Relaxed structures: P4/mmm TiAl(110) on Pnma SrNbO3(010)

2 cells of TiAl(110) on 1 of SrNbO3(010), with [1-11] along [100]; the film is strained by +1.2% and −1.1% in the plane and +0.0% along its normal. The learned potential PET-MAD placed the film on the substrate, for up to three pairs of terminations. DFT then relaxed up to 6 Å on each side of the interface, with the rest of the substrate held and the rest of the film rigid, and the same atoms of each slab alone.

The interface (12 Al, 6 Nb, 18 O, 6 Sr and 12 Ti atoms), relaxed in r2SCAN+rVV10:
54
Lattice="5.6759 0 0 0 5.6838 0 0 0 35.84" pbc="T T F"
O 0.062 0.276 6.982
O 2.923 2.554 6.982
Sr 2.696 0.089 7.141
Sr 5.523 2.749 7.143
O 1.268 4.12 8.816
O 4.104 4.405 8.82
Nb 2.821 2.851 8.967
Nb 5.66 5.675 8.967
O 1.55 1.28 9.158
O 4.391 1.563 9.167
Sr 2.918 0.006 11.04
Sr 0.081 2.835 11.043
O 2.805 3.05 10.986
O 5.65 5.47 10.986
O 1.522 1.319 12.849
O 4.357 1.513 12.769
Nb 2.848 2.848 13.016
Nb 0.011 5.67 13.017
O 1.321 4.155 13.123
O 4.16 4.361 13.077
O 5.558 0.227 14.954
O 2.982 2.615 14.955
Sr 2.938 0.075 15.138
Sr 5.587 2.766 15.138
O 1.428 4.262 16.311
O 1.425 1.421 17.012
O 4.267 4.26 16.97
O 4.262 1.415 17.057
Nb 2.747 2.931 17.094
Nb 0.108 5.591 17.095
Al 4.264 1.417 18.969
Ti 1.424 1.417 19.106
Ti 4.265 4.258 19.088
Al 1.426 4.26 19.226
Al 0.011 2.843 21.039
Al 2.841 5.674 21.038
Ti 5.638 0.038 21.052
Ti 2.889 2.795 21.051
Ti 1.426 1.417 23.007
Al 4.264 1.417 23.026
Al 1.426 4.259 23.002
Ti 4.264 4.258 23.008
Al 0.008 2.839 24.989
Ti 2.845 2.837 24.986
Ti 0.007 5.679 24.986
Al 2.845 5.681 24.989
Ti 1.425 1.418 26.95
Al 4.263 1.419 26.992
Al 1.425 4.261 26.992
Ti 4.263 4.26 26.95
Al 0.003 2.838 28.923
Ti 2.838 2.837 28.922
Ti 0 5.679 28.922
Al 2.841 5.68 28.923

The strained slab of P4/mmm TiAl(110) alone (12 Al and 12 Ti atoms), relaxed in r2SCAN+rVV10:
24
Lattice="5.6759 0 0 0 5.6838 0 0 0 23.04" pbc="T T F"
Ti 1.427 1.413 6.608
Al 4.266 1.413 6.583
Al 1.428 4.255 6.583
Ti 4.266 4.255 6.608
Al 0.01 2.834 8.514
Al 2.848 5.676 8.514
Ti 2.848 2.835 8.575
Ti 0.01 5.677 8.575
Ti 1.43 1.414 10.544
Al 4.268 1.415 10.529
Al 1.43 4.256 10.529
Ti 4.268 4.256 10.544
Al 0.012 2.837 12.5
Ti 2.85 2.835 12.497
Ti 0.012 5.677 12.497
Al 2.85 5.679 12.5
Ti 1.43 1.416 14.462
Al 4.268 1.417 14.503
Al 1.43 4.259 14.503
Ti 4.268 4.257 14.462
Al 0.007 2.836 16.434
Ti 2.843 2.835 16.433
Ti 0.005 5.677 16.433
Al 2.845 5.678 16.434

The interface (12 Al, 6 Nb, 18 O, 6 Sr and 12 Ti atoms), relaxed in r2SCAN+rVV10:
54
Lattice="5.6759 0 0 0 5.6838 0 0 0 35.84" pbc="T T F"
O 1.391 1.431 6.738
O 4.231 1.425 6.741
Nb 5.648 0.024 6.812
Nb 2.81 2.834 6.812
O 1.398 4.272 6.846
O 4.234 4.267 6.844
Sr 5.636 2.855 8.632
Sr 2.797 5.68 8.633
O 2.835 2.727 8.749
O 5.674 0.112 8.751
O 1.26 4.108 10.657
O 4.098 4.42 10.654
Nb 2.837 2.849 10.757
Nb 5.674 5.68 10.758
O 1.567 1.271 10.874
O 4.404 1.574 10.875
Sr 0.041 2.844 12.739
Sr 2.877 5.683 12.738
O 2.833 2.978 12.768
O 5.671 5.551 12.768
O 1.431 1.422 14.712
O 4.269 1.423 14.708
Nb 2.85 2.853 14.805
O 1.431 4.264 14.843
O 4.269 4.264 14.842
Nb 0.013 5.675 14.806
Sr 2.849 0.038 16.507
Sr 0.011 2.807 16.507
O 0.016 0.077 16.9
O 2.856 2.766 16.9
Ti 0.018 0.018 18.892
Ti 2.857 2.825 18.892
Al 0.021 2.857 19.461
Al 2.856 5.669 19.461
Al 4.277 1.421 21.207
Al 1.439 4.263 21.219
Ti 1.439 1.421 21.273
Ti 4.277 4.263 21.284
Al 2.857 -0.001 23.236
Al 0.022 2.843 23.236
Ti 0.018 0.004 23.278
Ti 2.861 2.838 23.278
Ti 1.44 1.42 25.234
Al 4.278 1.423 25.237
Al 1.44 4.264 25.237
Ti 4.278 4.262 25.234
Ti 0.02 0.001 27.198
Al 2.858 0.003 27.239
Al 0.02 2.845 27.239
Ti 2.858 2.843 27.198
Ti 1.433 1.42 29.17
Al 4.273 1.421 29.171
Al 1.435 4.263 29.171
Ti 4.271 4.262 29.17
